Relaxed crystal structures

CaC2O2N2 (R3c), relaxed in HSE06:
{"group": "R3c", "cell": {"a": 11.506, "c": 12.284}, "sites": [["Ca", "18b", 0.3097, -0.0168, 0], ["O", "18b", 0.2567, 0.1672, 0.0458], ["C", "18b", 0.1302, 0.0868, 0.0496], ["N", "18b", 0.0894, 0.9548, 0.0505], ["O", "18b", 0.2403, 0.2083, 0.3156], ["C", "18b", 0.1211, 0.1069, 0.3106], ["N", "18b", 0.1103, 0.9852, 0.3097]]}

CaAu2Cl4 (I4/mcm), relaxed in HSE06:
{"group": "I4/mcm", "cell": {"a": 6.9, "c": 15.027}, "sites": [["Ca", "4a", 0, 0, 0.25], ["Au", "8h", 0.187, 0.687, 0], ["Cl", "16l", 0.1854, 0.6854, 0.1525]]}

Ca2(CN2)F2 (C2/m), relaxed in HSE06:
{"group": "C2/m", "cell": {"a": 9.968, "b": 3.659, "c": 6.277, "beta": 91.93}, "sites": [["Ca", "4i", 0.7325, 0, 0.2521], ["C", "2a", 0, 0, 0], ["N", "4i", 0.1186, 0, 0.0563], ["F", "4i", 0.6662, 0, 0.5966]]}

Ca2(CN2)F2 (P2/m), relaxed in HSE06:
{"group": "P2/m", "cell": {"a": 5.061, "b": 3.614, "c": 5.742, "beta": 95.06}, "sites": [["Ca", "1a", 0, 0, 0], ["Ca", "1h", 0.5, 0.5, 0.5], ["C", "1e", 0.5, 0.5, 0], ["N", "2n", 0.712, 0.5, 0.1205], ["F", "2m", 0.264, 0, 0.3454]]}

Ca2(CN2)F2 (P21/m), relaxed in HSE06:
{"group": "P2_1/m", "cell": {"a": 5.549, "b": 3.701, "c": 10.107, "beta": 103.76}, "sites": [["Ca", "2e", 0.9399, 0.25, 0.1488], ["Ca", "2e", 0.709, 0.75, 0.4194], ["C", "2e", 0.4298, 0.75, 0.1358], ["N", "2e", 0.6563, 0.75, 0.1699], ["N", "2e", 0.2025, 0.75, 0.1043], ["F", "2e", 0.9605, 0.25, 0.3894], ["F", "2e", 0.4671, 0.25, 0.398]]}

Ca2(CN2)F2 (P21/m), relaxed in PBE0:
{"group": "P2_1/m", "cell": {"a": 5.55, "b": 3.7, "c": 10.097, "beta": 103.82}, "sites": [["Ca", "2e", 0.94, 0.25, 0.1489], ["Ca", "2e", 0.709, 0.75, 0.4194], ["C", "2e", 0.4298, 0.75, 0.1358], ["N", "2e", 0.6563, 0.75, 0.1698], ["N", "2e", 0.2025, 0.75, 0.1045], ["F", "2e", 0.9603, 0.25, 0.3894], ["F", "2e", 0.4669, 0.25, 0.3979]]}

CaC2O2N2 (R-3), relaxed in HSE06:
{"group": "R-3", "cell": {"a": 6.707, "c": 17.97}, "sites": [["Ca", "3a", 0, 0, 0], ["Ca", "6c", 0, 0, 0.1993], ["O", "18f", 0.7525, 0.7446, 0.0926], ["C", "18f", 0.5464, 0.7094, 0.0866], ["N", "18f", 0.5113, 0.8891, 0.0849]]}

CaC2O2N2 (R32), relaxed in HSE06:
{"group": "R32", "cell": {"a": 6.709, "c": 18.302}, "sites": [["Ca", "3a", 0, 0, 0], ["Ca", "6c", 0, 0, 0.1978], ["O", "18f", 0.7551, 0.7523, 0.092], ["C", "18f", 0.5477, 0.7133, 0.0868], ["N", "18f", 0.5084, 0.8906, 0.0856]]}

CaB2S4 (R-3), relaxed in HSE06:
{"group": "R-3", "cell": {"a": 8.551, "c": 21.124}, "sites": [["Ca", "3a", 0, 0, 0], ["Ca", "6c", 0, 0, 0.1862], ["S", "18f", 0.7708, 0.725, 0.0919], ["B", "18f", 0.5524, 0.7042, 0.0845], ["S", "18f", 0.5284, 0.9018, 0.0806]]}

CaB2S4 (R3c), relaxed in r2SCAN:
{"group": "R3c", "cell": {"a": 14.395, "c": 14.502}, "sites": [["Ca", "18b", 0.3062, 0.9839, 0], ["S", "18b", 0.2818, 0.1706, 0.0495], ["B", "18b", 0.1407, 0.0896, 0.058], ["S", "18b", 0.0938, 0.9466, 0.0634], ["S", "18b", 0.2715, 0.2098, 0.3195], ["B", "18b", 0.1336, 0.1081, 0.3167], ["S", "18b", 0.1135, 0.9734, 0.3169]]}

CaB2O2S2 (R-3), relaxed in r2SCAN:
{"group": "R-3", "cell": {"a": 7.817, "c": 20.775}, "sites": [["Ca", "3a", 0, 0, 0], ["Ca", "6c", 0, 0, 0.182], ["S", "18f", 0.7537, 0.6923, 0.0871], ["B", "18f", 0.5173, 0.6799, 0.0867], ["O", "18f", 0.502, 0.8482, 0.0874]]}

Ba2Ca7B18S36 (P-3), relaxed in r2SCAN:
{"group": "P-3", "cell": {"a": 8.633, "c": 20.988}, "sites": [["Ca", "1a", 0, 0, 0], ["Ca", "2c", 0, 0, 0.1853], ["Ca", "2d", "1/3", "2/3", 0.8566], ["Ca", "2d", "1/3", "2/3", 0.6715], ["Ba", "2d", "1/3", "2/3", 0.4634], ["S", "6g", 0.7691, 0.7269, 0.0907], ["B", "6g", 0.5518, 0.705, 0.0825], ["S", "6g", 0.5264, 0.9004, 0.0784], ["S", "6g", 0.8984, 0.6082, 0.2378], ["B", "6g", 0.1151, 0.6293, 0.2463], ["S", "6g", 0.1396, 0.4333, 0.2508], ["S", "6g", 0.4398, 0.0709, 0.418], ["B", "6g", 0.2206, 0.042, 0.4132], ["S", "6g", 0.1902, 0.2348, 0.4103]]}

Ba2Ca7B18S36 (P-3), relaxed in HSE06:
{"group": "P-3", "cell": {"a": 8.62, "c": 21.375}, "sites": [["Ca", "1a", 0, 0, 0], ["Ca", "2c", 0, 0, 0.1825], ["Ca", "2d", "1/3", "2/3", 0.8541], ["Ca", "2d", "1/3", "2/3", 0.6715], ["Ba", "2d", "1/3", "2/3", 0.4669], ["S", "6g", 0.7688, 0.7264, 0.0904], ["B", "6g", 0.5513, 0.7044, 0.0832], ["S", "6g", 0.5267, 0.9003, 0.0794], ["S", "6g", 0.8985, 0.6085, 0.2377], ["B", "6g", 0.1156, 0.6297, 0.2451], ["S", "6g", 0.1394, 0.4334, 0.2492], ["S", "6g", 0.439, 0.0691, 0.4175], ["B", "6g", 0.2199, 0.0412, 0.4135], ["S", "6g", 0.1908, 0.2346, 0.4109]]}

Ca2(CN2)F2 (P-1), relaxed in HSE06:
{"group": "P-1", "cell": {"a": 4.405, "b": 3.712, "c": 6.143, "alpha": 83.8, "beta": 107.66, "gamma": 95.74}, "sites": [["Ca", "2i", 0.6737, 0.2734, 0.2867], ["F", "2i", 0.2471, 0.2551, 0.4646], ["N", "2i", 0.2093, 0.1901, 0.9419], ["C", "1a", 0, 0, 0]]}
